Relaxed structures: Fm-3m Ag(111) on Ibam Ba2ZnBi2(010)

15 cells of Ag(111) on 2 of Ba2ZnBi2(010), with [13-4] along [101]; the film is strained by −1.7% and −2.6% in the plane and +1.9% along its normal. The learned potential PET-MAD placed the film on the substrate, for up to three pairs of terminations. DFT then relaxed up to 6 Å on each side of the interface, with the rest of the substrate held and the rest of the film rigid, and the same atoms of each slab alone.

The interface (Ag75Ba32Bi32Zn16), relaxed in r2SCAN+rVV10:
155
Lattice="7.094 7.3039 0 -7.094 7.3039 0 0 0 51.2" pbc="T T F"
Ba 0.004 1.566 6.709
Ba -3.549 5.75 6.707
Ba 3.545 5.75 6.707
Ba 0.004 8.87 6.709
Bi -0.001 5.175 6.963
Bi -3.544 9.451 6.962
Bi 3.55 9.451 6.962
Bi -0.001 12.478 6.963
Zn -1.774 3.657 8.617
Zn 1.774 3.661 8.62
Zn -1.774 10.961 8.617
Zn 1.774 10.964 8.62
Bi 0.003 2.123 10.215
Bi -3.546 5.183 10.216
Bi 3.547 5.183 10.216
Bi 0.003 9.427 10.215
Ba 0 5.791 10.57
Ba -3.547 8.817 10.57
Ba 3.547 8.817 10.57
Ba 0 13.095 10.57
Ba 0 2.139 13.868
Ba -3.547 5.165 13.868
Ba 3.547 5.165 13.868
Ba 0 9.443 13.868
Bi 0 5.776 14.193
Bi -3.547 8.831 14.193
Bi 3.547 8.831 14.193
Bi 0 13.08 14.193
Zn -5.321 7.304 15.816
Zn -1.774 7.304 15.816
Zn 1.774 7.304 15.816
Zn 5.321 7.304 15.816
Bi 0 1.528 17.439
Bi -3.547 5.776 17.439
Bi 3.547 5.776 17.439
Bi 0 8.831 17.439
Ba 0 5.165 17.764
Ba -3.547 9.443 17.764
Ba 3.547 9.443 17.764
Ba 0 12.469 17.764
Ba 0 1.513 21.062
Ba -3.547 5.791 21.062
Ba 3.547 5.791 21.062
Ba 0 8.817 21.062
Bi 0 5.179 21.386
Bi -3.547 9.428 21.386
Bi 3.547 9.428 21.386
Bi 0 12.483 21.386
Zn -1.774 3.652 23.01
Zn 1.774 3.652 23.01
Zn -1.774 10.956 23.01
Zn 1.774 10.956 23.01
Bi 0 2.124 24.633
Bi -3.547 5.179 24.633
Bi 3.547 5.179 24.633
Bi 0 9.428 24.633
Ba 0 5.791 24.957
Ba -3.547 8.817 24.957
Ba 3.547 8.817 24.957
Ba 0 13.095 24.957
Ba -0.002 2.084 28.251
Ba -3.54 5.178 28.251
Ba 3.533 5.177 28.252
Ba -0.002 9.394 28.258
Bi -0.003 5.75 28.566
Bi -3.548 8.823 28.568
Bi 3.542 8.824 28.568
Bi -0.004 13.039 28.573
Zn -5.311 7.262 30.236
Zn 5.304 7.263 30.236
Zn -1.764 7.298 30.256
Zn 1.758 7.298 30.255
Bi -0.003 1.419 31.885
Bi -3.541 5.821 31.937
Bi 3.534 5.822 31.938
Ba -0.003 5.052 32.015
Bi -0.003 8.749 31.982
Ba -3.579 9.503 32.022
Ba 3.571 9.503 32.022
Ba -0.003 12.355 32.031
Ag 0 2.382 34.741
Ag -4.277 4.79 34.788
Ag 4.277 4.79 34.788
Ag -5.679 7.24 34.785
Ag -2.853 7.219 34.771
Ag 0 7.237 34.794
Ag 2.853 7.219 34.768
Ag 5.68 7.24 34.786
Ag -1.42 9.671 34.852
Ag 1.42 9.67 34.857
Ag -1.434 4.792 35.004
Ag 1.433 4.792 35.004
Ag -4.271 9.668 35.096
Ag 4.271 9.668 35.095
Ag 0 12.098 35.129
Ag -0.001 0.745 37.237
Ag -1.431 8.034 37.239
Ag 1.431 8.033 37.241
Ag -1.396 3.173 37.349
Ag 1.395 3.173 37.348
Ag -2.85 5.61 37.302
Ag 0 5.644 37.317
Ag 2.85 5.609 37.301
Ag -4.252 8.024 37.316
Ag 4.25 8.024 37.316
Ag -2.813 10.502 37.314
Ag 2.813 10.502 37.314
Ag -1.437 12.938 37.327
Ag 1.437 12.938 37.326
Ag 0 10.44 37.352
Ag -1.42 1.573 39.692
Ag 1.418 1.573 39.692
Ag -2.838 4.008 39.692
Ag -0.001 4.008 39.692
Ag 2.837 4.008 39.692
Ag -4.257 6.442 39.692
Ag -1.42 6.442 39.692
Ag 1.418 6.442 39.692
Ag 4.256 6.442 39.692
Ag -2.838 8.877 39.692
Ag -0.001 8.877 39.692
Ag 2.837 8.877 39.692
Ag -1.42 11.311 39.692
Ag 1.418 11.311 39.692
Ag -0.001 13.746 39.692
Ag 0 2.377 42.084
Ag -4.257 4.812 42.084
Ag -1.419 4.812 42.084
Ag 1.419 4.812 42.084
Ag 4.256 4.812 42.084
Ag -5.676 7.247 42.084
Ag -2.838 7.247 42.084
Ag 0 7.247 42.084
Ag 2.837 7.247 42.084
Ag 5.675 7.247 42.084
Ag -4.257 9.681 42.084
Ag -1.419 9.681 42.084
Ag 1.419 9.681 42.084
Ag 4.256 9.681 42.084
Ag 0 12.116 42.084
Ag -0.001 0.755 44.491
Ag -1.42 3.19 44.491
Ag 1.418 3.19 44.491
Ag -2.839 5.624 44.491
Ag -0.001 5.624 44.491
Ag 2.836 5.624 44.491
Ag -4.258 8.059 44.491
Ag -1.42 8.059 44.491
Ag 1.418 8.059 44.491
Ag 4.255 8.059 44.491
Ag -2.839 10.493 44.491
Ag -0.001 10.493 44.491
Ag 2.837 10.493 44.491
Ag -1.42 12.928 44.491
Ag 1.418 12.928 44.491

The strained slab of Fm-3m Ag(111) alone (Ag75), relaxed in r2SCAN+rVV10:
75
Lattice="7.094 7.3039 0 -7.094 7.3039 0 0 0 23.04" pbc="T T F"
Ag -0.002 2.361 6.721
Ag -4.259 4.795 6.721
Ag -1.421 4.795 6.721
Ag 1.417 4.795 6.721
Ag 4.254 4.794 6.722
Ag -5.678 7.229 6.72
Ag -2.84 7.229 6.72
Ag -0.002 7.23 6.721
Ag 2.835 7.23 6.721
Ag 5.673 7.229 6.72
Ag -4.26 9.664 6.721
Ag -1.422 9.664 6.72
Ag 1.417 9.665 6.72
Ag 4.254 9.664 6.721
Ag -0.002 12.099 6.722
Ag -0.001 0.731 9.132
Ag -1.419 3.165 9.134
Ag 1.418 3.166 9.133
Ag -2.839 5.599 9.133
Ag -0.001 5.6 9.133
Ag 2.837 5.6 9.133
Ag -4.257 8.034 9.133
Ag -1.42 8.035 9.133
Ag 1.418 8.034 9.133
Ag 4.256 8.034 9.132
Ag -2.839 10.469 9.133
Ag -0.001 10.469 9.132
Ag 2.837 10.468 9.133
Ag -1.419 12.904 9.133
Ag 1.418 12.903 9.134
Ag -1.422 1.532 11.521
Ag 1.416 1.532 11.521
Ag -2.841 3.967 11.521
Ag -0.003 3.967 11.521
Ag 2.835 3.967 11.521
Ag -4.259 6.402 11.521
Ag -1.422 6.402 11.521
Ag 1.416 6.402 11.521
Ag 4.254 6.402 11.521
Ag -2.84 8.836 11.521
Ag -0.003 8.836 11.521
Ag 2.835 8.836 11.521
Ag -1.422 11.271 11.521
Ag 1.416 11.271 11.521
Ag -0.003 13.706 11.521
Ag -0.002 2.337 13.913
Ag -4.259 4.771 13.913
Ag -1.421 4.771 13.913
Ag 1.416 4.771 13.913
Ag 4.254 4.771 13.913
Ag -5.678 7.206 13.913
Ag -2.84 7.206 13.913
Ag -0.002 7.206 13.913
Ag 2.835 7.206 13.913
Ag 5.673 7.206 13.913
Ag -4.259 9.641 13.913
Ag -1.421 9.641 13.913
Ag 1.416 9.641 13.913
Ag 4.254 9.641 13.913
Ag -0.002 12.075 13.913
Ag -0.003 0.715 16.32
Ag -1.422 3.149 16.32
Ag 1.416 3.149 16.32
Ag -2.841 5.584 16.32
Ag -0.003 5.584 16.32
Ag 2.834 5.584 16.32
Ag -4.26 8.018 16.32
Ag -1.422 8.018 16.32
Ag 1.416 8.018 16.32
Ag 4.253 8.018 16.32
Ag -2.841 10.453 16.32
Ag -0.003 10.453 16.32
Ag 2.834 10.453 16.32
Ag -1.422 12.888 16.32
Ag 1.416 12.888 16.32
